Relaxed point defects in Cs4Sb4TeSe4S3 (P-1)

Each is one defect in a periodic cell, named by the atoms that it adds and removes. Nearby atoms may have rearranged, and its site needn't be the most stable one. Unless it was free, the lattice is the bulk crystal's, which may come from another functional.

Sn in place of one Sb atom (Cs16S12Sb15Se16SnTe4, charge -1), relaxed in r2SCAN+rVV10:
64
Lattice="-4.8577 3.4801 -12.1263 -3.2027 -13.2951 -0.0001 -13.8708 0.0004 0.0004" pbc="T T T"
Cs -15.311 -4.21 -11.277
Cs -8.292 -4.21 -11.3
Cs -10.347 2.348 -11.27
Cs -17.241 2.37 -11.284
S -8.681 -0.699 -11.104
S -20.57 -7.323 -11.026
S -13.684 -7.347 -11.017
S -15.701 -0.698 -10.98
Sb -13.575 0.223 -10.442
Sb -6.589 0.27 -10.428
Sb -11.616 -6.382 -10.25
Sb -18.51 -6.335 -10.226
S -18.965 -4.001 -9.906
Se -14.014 2.71 -9.904
Se -7.089 2.739 -9.924
S -12.138 -4.053 -9.822
Cs -15.383 -8.098 -8.101
Cs -8.414 -8.074 -8.097
Cs -10.277 -1.594 -8.069
Cs -17.228 -1.604 -8.01
Se -8.366 -4.555 -7.754
Se -15.291 -4.57 -7.667
Se -10.286 2.008 -7.692
Se -3.355 1.997 -7.688
Se -12.027 -6.96 -7.588
Se -18.927 -6.915 -7.576
Te -13.768 -0.308 -7.481
Te -6.85 -0.297 -7.516
Sb -17.942 -11.034 -7.063
Sb -11.009 -11.017 -7.063
Sb -12.788 -4.536 -7.088
Sb -5.938 -4.527 -6.998
Sn -9.173 -5.433 -5.059
Sb -10.914 1.217 -5.057
Sb -3.981 1.214 -5.061
Sb -16.048 -5.289 -5.027
Te -15.083 -9.498 -4.635
Te -8.133 -9.501 -4.621
Se -9.976 -2.898 -4.572
Se -2.96 -2.867 -4.553
Se -13.544 -5.246 -4.454
Se -6.56 -5.24 -4.475
Se -18.578 -11.819 -4.423
Se -11.631 -11.805 -4.435
Cs -11.652 -8.237 -4.057
Cs -4.702 -8.224 -4.045
Cs -13.48 -1.706 -4.021
Cs -6.634 -1.729 -4.021
S -2.805 -5.751 -2.308
Se -14.846 -12.527 -2.214
Se -7.921 -12.54 -2.204
S -9.854 -5.808 -2.212
Sb -10.357 -3.455 -2.001
Sb -3.381 -3.43 -1.894
Sb -15.323 -10.053 -1.702
Sb -8.424 -10.069 -1.714
S -13.216 -9.112 -1.078
S -8.329 -2.472 -1.097
S -1.332 -2.443 -1.111
S -6.337 -9.095 -1.028
Cs -6.658 -5.567 -0.882
Cs -11.62 -12.177 -0.838
Cs -4.667 -12.151 -0.849
Cs -13.503 -5.563 -0.829

Sn in place of one Sb atom (Cs16S12Sb15Se16SnTe4, charge +1), loosely relaxed in r2SCAN+rVV10:
64
Lattice="-4.8577 3.4801 -12.1263 -3.2027 -13.2951 -0.0001 -13.8708 0.0004 0.0004" pbc="T T T"
S -15.54 -0.539 -11.635
Cs -10.2 2.436 -11.296
Cs -17.281 2.467 -11.306
Cs -15.313 -4.223 -11.226
Cs -8.375 -4.291 -11.14
S -8.594 -0.691 -11.09
S -20.587 -7.34 -11
S -13.684 -7.33 -11.009
Sb -13.421 0.311 -10.467
Sb -6.526 0.309 -10.413
Sb -11.633 -6.387 -10.185
Sb -18.546 -6.347 -10.217
Se -13.982 2.713 -10.046
Se -7.04 2.777 -9.925
S -19.127 -4.022 -9.809
S -12.145 -4.043 -9.791
Cs -15.452 -8.081 -8.106
Cs -8.466 -8.052 -8.102
Cs -17.37 -1.547 -8.119
Cs -10.353 -1.517 -8.058
Se -15.349 -4.527 -7.66
Te -13.972 -0.409 -7.686
Se -10.382 2.075 -7.737
Se -3.412 2.062 -7.749
Se -19.025 -6.862 -7.531
Se -12.071 -6.915 -7.511
Se -8.446 -4.497 -7.476
Te -6.928 -0.228 -7.539
Sb -18.025 -11.093 -7.075
Sb -11.106 -10.947 -7.115
Sb -12.851 -4.49 -7.074
Sb -5.889 -4.442 -7.069
Sb -11.033 1.303 -5.077
Sb -4.104 1.282 -5.073
Sb -16.126 -5.291 -5.021
Sb -8.998 -5.523 -4.94
Te -15.12 -9.401 -4.6
Te -8.191 -9.415 -4.62
Se -3.036 -2.858 -4.584
Se -18.651 -11.842 -4.525
Se -11.744 -11.805 -4.495
Se -13.625 -5.208 -4.452
Se -6.536 -5.159 -4.405
Cs -6.656 -1.639 -4.159
Se -10.18 -3.234 -4.141
Cs -13.565 -1.663 -4.11
Cs -11.691 -8.228 -4.008
Cs -4.727 -8.245 -4.032
Se -14.886 -12.481 -2.251
Se -7.93 -12.489 -2.278
S -2.881 -5.735 -2.328
S -9.335 -6.285 -2.21
Sb -3.374 -3.385 -1.891
Sb -15.351 -10.013 -1.686
Sb -8.389 -10.012 -1.683
Sn -9.572 -3.972 -1.732
S -1.282 -2.456 -1.15
S -7.788 -2.562 -1.113
S -6.259 -9.167 -0.998
S -13.239 -9.11 -0.98
Cs -11.593 -12.201 -0.93
Cs -4.669 -12.192 -0.909
Cs -13.681 -5.614 -0.841
Cs -6.274 -5.713 -0.743

Sn in place of one Sb atom (Cs16S12Sb15Se16SnTe4, atomic moments summing to 0.6 μB), loosely relaxed in r2SCAN+rVV10:
64
Lattice="-4.8577 3.4801 -12.1263 -3.2027 -13.2951 -0.0001 -13.8708 0.0004 0.0004" pbc="T T T"
Cs -15.266 -4.247 -11.291
Cs -10.34 2.331 -11.3
Cs -17.257 2.357 -11.302
Cs -8.397 -4.252 -11.244
S -15.659 -0.735 -11.13
S -8.671 -0.72 -11.083
S -20.559 -7.373 -11.019
S -13.697 -7.375 -11.018
Sb -13.546 0.18 -10.451
Sb -6.596 0.291 -10.431
Sb -18.521 -6.379 -10.221
Sb -11.634 -6.408 -10.245
Se -14.006 2.644 -9.917
Se -7.117 2.756 -9.944
S -19.09 -4.055 -9.818
S -12.119 -4.06 -9.826
Cs -15.391 -8.13 -8.115
Cs -8.407 -8.122 -8.104
Cs -17.26 -1.591 -8.106
Cs -10.234 -1.578 -8.044
Se -15.315 -4.604 -7.676
Se -10.369 1.995 -7.676
Se -3.263 1.998 -7.679
Se -12.009 -6.94 -7.564
Se -8.354 -4.594 -7.645
Se -18.924 -6.927 -7.534
Te -13.803 -0.475 -7.548
Te -6.826 -0.222 -7.495
Sb -17.846 -11.153 -7.065
Sb -12.808 -4.509 -7.13
Sb -5.845 -4.509 -7.099
Sb -11.085 -10.978 -7.05
Sb -3.943 1.166 -5.075
Sn -14.17 -11.729 -4.98
Sb -15.997 -5.36 -4.999
Sb -9.05 -5.358 -5.008
Te -8.165 -9.573 -4.646
Se -9.931 -2.966 -4.584
Se -2.981 -2.935 -4.591
Te -15.079 -9.134 -4.517
Se -18.542 -11.856 -4.43
Se -11.654 -11.777 -4.441
Se -13.493 -5.204 -4.448
Se -6.555 -5.198 -4.432
Cs -6.606 -1.683 -4.052
Cs -4.801 -8.264 -4.05
Cs -11.589 -8.208 -4.006
Cs -13.483 -1.706 -4.034
Se -14.947 -12.41 -2.285
S -9.729 -5.802 -2.289
S -2.83 -5.805 -2.315
Se -7.899 -12.573 -2.216
Sb -10.341 -3.487 -1.909
Sb -3.379 -3.46 -1.944
Sb -8.443 -10.115 -1.723
Sb -15.345 -9.925 -1.683
S -8.304 -2.476 -1.128
S -1.343 -2.464 -1.139
S -13.212 -9.09 -0.975
S -6.376 -9.106 -1.031
Cs -11.661 -12.203 -0.854
Cs -4.682 -12.15 -0.85
Cs -13.582 -5.571 -0.823
Cs -6.583 -5.57 -0.826
